Relaxed structures from a DFT study of CO adsorbed on Ni/Si-terminated NiSi(010) (axes b < a < c)

They can include metastable forms and reference structures, such as a clean host or a free molecule. Learned potentials proposed many of the starting structures, and made any amorphous part.

A slab (CNi40OSi40), relaxed in rev-vdW-DF2 with the first 32 atoms held:
82
Lattice="11.2008 0 0 -5.6004 10.3126 0 0 0 22.5" pbc="T T F"
Ni 1.742 0.04 6
Ni 7.342 0.04 6
Si -0.473 0.931 6
Si 5.128 0.931 6
Ni 1.058 2.618 6
Ni 6.659 2.618 6
Si 3.273 3.509 6
Si 8.873 3.509 6
Ni 1.742 5.196 6
Ni 7.343 5.196 6
Si -0.473 6.087 6
Si 5.128 6.087 6
Ni 1.058 7.774 6
Ni 6.659 7.774 6
Si -2.328 8.666 6
Si 3.273 8.666 6
Si 2.328 1.647 7.682
Si 7.928 1.647 7.682
Ni -1.058 2.538 7.682
Ni 4.542 2.538 7.682
Si 0.473 4.225 7.682
Si 6.073 4.225 7.682
Ni -1.742 5.117 7.682
Ni 3.858 5.117 7.682
Si -3.273 6.803 7.682
Si 2.328 6.803 7.682
Ni -1.058 7.695 7.682
Ni 4.542 7.695 7.682
Si 0.473 9.382 7.682
Si 6.073 9.382 7.682
Ni -1.742 10.273 7.682
Ni 3.858 10.273 7.682
Si 5.147 0.944 9.337
Si 3.261 3.513 9.345
Si 8.861 3.525 9.346
Si -0.456 6.088 9.34
Si 5.134 6.109 9.349
Ni 1.065 7.786 9.345
Ni 6.653 7.789 9.344
Si -2.354 8.67 9.34
Ni 1.738 0.047 9.371
Ni 7.355 0.047 9.356
Si -0.461 0.926 9.354
Ni 1.054 2.629 9.358
Ni 6.659 2.632 9.353
Ni 1.744 5.204 9.355
Ni 7.34 5.22 9.377
Si 3.28 8.666 9.362
Si 2.328 1.647 11.045
Si 7.947 1.636 11.039
Ni -1.069 2.548 11.006
Ni 4.515 2.545 11.028
Si 0.46 4.229 11.041
Si 6.062 4.201 11.025
Ni -1.73 5.143 11.025
Ni 3.866 5.127 11.005
Si 2.315 6.8 11.045
Ni -1.067 7.701 10.972
Si 0.465 9.378 11.024
Ni -1.725 10.294 10.991
Ni 3.887 10.269 11.041
Si -3.285 6.849 11.086
Ni 4.529 7.685 11.071
Si 6.091 9.317 11.078
Ni 1.765 0.056 12.573
Ni 7.318 0.078 12.577
Si -0.377 0.935 12.635
Ni 6.665 2.648 12.573
Ni 1.062 2.665 12.583
Ni 1.731 5.234 12.589
Ni 7.346 5.214 12.552
Si 5.228 6.021 12.634
Ni 1.023 7.815 12.584
Si -2.303 8.67 12.645
Si 5.194 0.916 12.658
Si 3.196 3.5 12.675
Si 8.803 3.48 12.652
Si -0.412 6.07 12.669
Si 3.148 8.652 12.661
Ni 6.706 7.802 12.847
C 6.279 8.184 14.552
O 6.071 8.424 15.657

A slab (CNi40OSi40), relaxed in rev-vdW-DF2 with the first 32 atoms held:
82
Lattice="11.2008 0 0 -5.6004 10.3126 0 0 0 22.5" pbc="T T F"
Ni 1.742 0.04 6
Ni 7.342 0.04 6
Si -0.473 0.931 6
Si 5.128 0.931 6
Ni 1.058 2.618 6
Ni 6.659 2.618 6
Si 3.273 3.509 6
Si 8.873 3.509 6
Ni 1.742 5.196 6
Ni 7.343 5.196 6
Si -0.473 6.087 6
Si 5.128 6.087 6
Ni 1.058 7.774 6
Ni 6.659 7.774 6
Si -2.328 8.666 6
Si 3.273 8.666 6
Si 2.328 1.647 7.682
Si 7.928 1.647 7.682
Ni -1.058 2.538 7.682
Ni 4.542 2.538 7.682
Si 0.473 4.225 7.682
Si 6.073 4.225 7.682
Ni -1.742 5.117 7.682
Ni 3.858 5.117 7.682
Si -3.273 6.803 7.682
Si 2.328 6.803 7.682
Ni -1.058 7.695 7.682
Ni 4.542 7.695 7.682
Si 0.473 9.382 7.682
Si 6.073 9.382 7.682
Ni -1.742 10.273 7.682
Ni 3.858 10.273 7.682
Si -0.458 0.933 9.329
Ni 1.065 2.624 9.331
Ni 6.638 2.627 9.35
Si 3.271 3.516 9.344
Si 8.835 3.527 9.323
Ni 1.751 5.211 9.349
Si 3.248 8.667 9.331
Ni 1.759 0.039 9.376
Ni 7.325 0.048 9.356
Si 5.115 0.922 9.374
Ni 7.337 5.217 9.361
Si -0.477 6.115 9.359
Si 5.138 6.099 9.357
Ni 1.041 7.792 9.359
Ni 6.688 7.791 9.405
Si -2.292 8.673 9.391
Ni -1.089 2.55 10.947
Si 2.333 1.643 11.034
Si 7.932 1.669 11.023
Ni 4.531 2.536 11.031
Si 0.442 4.229 10.958
Si 6.063 4.211 11.037
Ni -1.727 5.109 11.007
Ni 3.863 5.109 11.033
Si 2.337 6.798 11.027
Ni 4.518 7.698 10.997
Si 5.991 9.431 11.012
Ni 3.833 10.287 10.98
Si -3.24 6.797 11.076
Ni -1.074 7.683 11.131
Si 0.494 9.366 11.079
Ni -1.708 10.277 11.135
Ni 1.006 2.665 12.536
Ni 1.72 5.182 12.52
Ni 6.589 7.845 12.49
Ni 1.605 0.149 12.574
Ni 7.395 0.097 12.592
Ni 6.725 2.681 12.599
Ni 7.346 5.204 12.564
Si 5.219 6.069 12.636
Ni 1.06 7.744 12.616
Si 3.173 8.613 12.643
Si 5.272 0.961 12.68
Si 10.66 0.976 12.679
Si 3.171 3.456 12.659
Si 8.894 3.493 12.723
Si -2.551 8.753 12.692
Si -0.454 5.633 12.936
C -0.692 7.44 13.249
O -1.552 8.162 13.983

A slab (CNi40OSi40), relaxed in rev-vdW-DF2 with the first 32 atoms held:
82
Lattice="11.2008 0 0 -5.6004 10.3126 0 0 0 22.5" pbc="T T F"
Ni 1.742 0.04 6
Ni 7.342 0.04 6
Si -0.473 0.931 6
Si 5.128 0.931 6
Ni 1.058 2.618 6
Ni 6.659 2.618 6
Si 3.273 3.509 6
Si 8.873 3.509 6
Ni 1.742 5.196 6
Ni 7.343 5.196 6
Si -0.473 6.087 6
Si 5.128 6.087 6
Ni 1.058 7.774 6
Ni 6.659 7.774 6
Si -2.328 8.666 6
Si 3.273 8.666 6
Si 2.328 1.647 7.682
Si 7.928 1.647 7.682
Ni -1.058 2.538 7.682
Ni 4.542 2.538 7.682
Si 0.473 4.225 7.682
Si 6.073 4.225 7.682
Ni -1.742 5.117 7.682
Ni 3.858 5.117 7.682
Si -3.273 6.803 7.682
Si 2.328 6.803 7.682
Ni -1.058 7.695 7.682
Ni 4.542 7.695 7.682
Si 0.473 9.382 7.682
Si 6.073 9.382 7.682
Ni -1.742 10.273 7.682
Ni 3.858 10.273 7.682
Ni 1.747 0.047 9.335
Si -0.443 0.932 9.336
Si 5.136 0.954 9.34
Ni 1.066 2.635 9.348
Si 8.86 3.52 9.329
Ni 1.764 5.205 9.347
Ni 7.34 5.199 9.342
Si -0.453 6.105 9.342
Si -2.344 8.653 9.34
Ni 7.34 0.049 9.385
Ni 6.65 2.63 9.367
Si 3.286 3.499 9.378
Si 5.138 6.098 9.352
Ni 1.061 7.793 9.37
Ni 6.66 7.795 9.383
Si 3.272 8.669 9.36
Ni -1.758 10.267 10.933
Si 2.298 1.627 11.041
Si 7.975 1.668 11.019
Ni -1.059 2.558 10.973
Si 0.466 4.241 11.01
Ni -1.718 5.117 10.997
Ni 3.889 5.122 11.033
Si -3.261 6.771 11.02
Si 2.36 6.796 11.034
Ni -1.094 7.701 11.042
Ni 4.559 7.71 11.047
Si 0.412 9.388 11.043
Ni 3.9 10.282 11.008
Ni 4.502 2.512 11.116
Si 6.062 4.198 11.05
Si -5.095 9.415 11.078
Ni 7.37 0.075 12.5
Ni 1.052 7.799 12.541
Ni 6.696 2.633 12.577
Ni 1.018 2.692 12.558
Ni 1.724 5.24 12.571
Ni 7.369 5.203 12.569
Ni 6.719 7.813 12.562
Si 3.179 8.642 12.644
Ni 1.703 0.118 12.707
Si 5.236 0.864 12.698
Si -0.439 0.964 12.653
Si 3.16 3.51 12.67
Si 8.84 3.467 12.681
Si -0.411 6.058 12.66
Si 5.251 6.078 12.653
Si -2.336 8.585 12.771
C -1.841 10.284 13.614
O 2.903 0.57 14.324

A slab (CNi40OSi40), relaxed in rev-vdW-DF2 with the first 32 atoms held:
82
Lattice="11.2008 0 0 -5.6004 10.3126 0 0 0 22.5" pbc="T T F"
Ni 1.742 0.04 6
Ni 7.342 0.04 6
Si -0.473 0.931 6
Si 5.128 0.931 6
Ni 1.058 2.618 6
Ni 6.659 2.618 6
Si 3.273 3.509 6
Si 8.873 3.509 6
Ni 1.742 5.196 6
Ni 7.343 5.196 6
Si -0.473 6.087 6
Si 5.128 6.087 6
Ni 1.058 7.774 6
Ni 6.659 7.774 6
Si -2.328 8.666 6
Si 3.273 8.666 6
Si 2.328 1.647 7.682
Si 7.928 1.647 7.682
Ni -1.058 2.538 7.682
Ni 4.542 2.538 7.682
Si 0.473 4.225 7.682
Si 6.073 4.225 7.682
Ni -1.742 5.117 7.682
Ni 3.858 5.117 7.682
Si -3.273 6.803 7.682
Si 2.328 6.803 7.682
Ni -1.058 7.695 7.682
Ni 4.542 7.695 7.682
Si 0.473 9.382 7.682
Si 6.073 9.382 7.682
Ni -1.742 10.273 7.682
Ni 3.858 10.273 7.682
Ni 7.351 0.046 9.346
Si 5.158 0.944 9.326
Si -0.466 0.954 9.343
Ni 6.67 2.641 9.347
Si 3.26 3.529 9.333
Ni 7.358 5.202 9.348
Si -2.346 8.662 9.344
Ni 1.733 0.049 9.373
Ni 1.049 2.636 9.361
Si 8.893 3.512 9.374
Ni 1.74 5.206 9.36
Si -0.463 6.079 9.356
Si 5.135 6.105 9.357
Ni 1.063 7.777 9.377
Ni 6.654 7.787 9.375
Si 3.265 8.652 9.352
Si 2.36 1.671 11.01
Si 7.93 1.65 11.034
Ni 4.532 2.56 10.976
Si 6.073 4.231 11.021
Ni 3.883 5.119 11.024
Si -3.25 6.778 11.04
Ni -1.063 7.683 11.014
Si 0.436 9.386 11.01
Si 6.022 9.393 11.044
Ni -1.725 10.281 10.962
Ni 3.852 10.281 10.965
Ni -1.083 2.527 11.1
Si 0.474 4.199 11.063
Ni -1.705 5.111 11.059
Si 2.353 6.794 11.057
Ni 4.51 7.706 11.074
Ni 1.792 0.08 12.495
Ni 7.264 0.099 12.534
Ni 6.67 7.809 12.544
Si 5.134 0.937 12.643
Ni 1.079 2.609 12.586
Ni 6.625 2.656 12.563
Ni 1.768 5.21 12.582
Ni 7.335 5.221 12.585
Ni 1.104 7.855 12.557
Si -2.397 8.646 12.632
Si -0.382 0.819 12.718
Si 3.22 3.454 12.681
Si 8.761 3.482 12.696
Si -0.338 6.101 12.657
Si 5.222 6.062 12.653
Si 3.256 8.783 12.735
C 4.305 9.895 14.081
O 4.255 9.985 15.267
